Relaxed structures: P-3m1 PtSe2(0001) on P42/nmc ZrO2(101)

2 cells of PtSe2(0001) on 1 of ZrO2(101), with [11-20] along [010]; the film is strained by −2.1% and −3.6% in the plane and +4.7% along its normal. The learned potential PET-MAD placed the film on the substrate, for up to three pairs of terminations. DFT then relaxed up to 6 Å on each side of the interface, with the rest of the substrate held and the rest of the film rigid, and the same atoms of each slab alone.

The interface (28 O, 6 Pt, 12 Se and 14 Zr atoms), relaxed in r2SCAN+rVV10:
60
Lattice="3.5958 0 0 0 6.3232 0 0 0 50.4" pbc="T T F"
O 1.778 5.756 7.477
O 0.002 2.259 7.692
Zr 1.793 1.315 8.306
Zr 0.019 4.576 8.423
O 1.805 3.701 8.995
O 3.587 0.112 9.254
O 1.793 1.537 10.39
O 0.005 4.298 10.658
Zr 0.002 0.289 11.305
Zr 1.799 3.415 11.251
O 1.799 5.743 11.877
O 3.595 2.171 12.157
O 1.798 3.611 13.34
O 0 0.022 13.635
Zr 0 2.328 14.227
Zr 1.798 5.489 14.227
O 1.798 1.471 14.819
O 0 4.206 15.114
O 1.798 5.655 16.298
O 0 2.067 16.593
Zr 1.798 1.211 17.185
Zr 0 4.372 17.185
O 1.798 3.516 17.777
O 0 6.251 18.072
O 1.798 1.377 19.256
O 0 4.112 19.551
Zr 0 0.094 20.143
Zr 1.798 3.256 20.143
O 1.798 5.561 20.735
O 0 1.973 21.029
O 1.796 3.41 22.215
O 0 6.171 22.495
Zr 0.002 2.159 23.116
Zr 1.799 5.3 23.075
O 1.8 1.28 23.716
O 3.591 4.048 23.967
O 1.789 5.466 25.132
O 0.002 1.889 25.389
Zr 1.808 1.025 25.974
Zr 0 4.257 26.041
O 1.797 3.305 26.628
O 3.582 6.14 26.886
Se 1.799 1.028 29.121
Se 0.002 4.159 29.14
Pt 0.002 2.078 30.48
Pt 1.8 5.238 30.458
Se 1.8 3.153 31.832
Se 0.003 6.294 31.83
Se 1.798 1.071 34.731
Se 0.001 4.232 34.731
Pt 0 2.134 36.101
Pt 1.798 5.296 36.101
Se 0.001 0.036 37.47
Se 1.798 3.198 37.47
Se 1.801 1.125 40.267
Se 0.003 4.287 40.267
Pt 0.003 2.191 41.618
Pt 1.801 5.353 41.618
Se 0.004 0.095 42.992
Se 1.802 3.256 42.992

The strained slab of P-3m1 PtSe2(0001) alone (6 Pt and 12 Se atoms), relaxed in r2SCAN+rVV10:
18
Lattice="3.5958 0 0 0 6.3232 0 0 0 26.88" pbc="T T F"
Se 1.799 1.009 6.513
Se 0.001 4.17 6.513
Pt 0.002 2.074 7.879
Pt 1.799 5.235 7.879
Se 1.799 3.139 9.227
Se 0.002 6.301 9.227
Se 1.798 1.07 12.071
Se 0 4.231 12.071
Pt 3.595 2.133 13.441
Pt 1.797 5.295 13.441
Se 0 0.035 14.81
Se 1.798 3.197 14.81
Se 1.801 1.124 17.608
Se 0.003 4.286 17.608
Pt 0.003 2.19 18.959
Pt 1.8 5.352 18.959
Se 0.003 0.093 20.332
Se 1.801 3.255 20.332
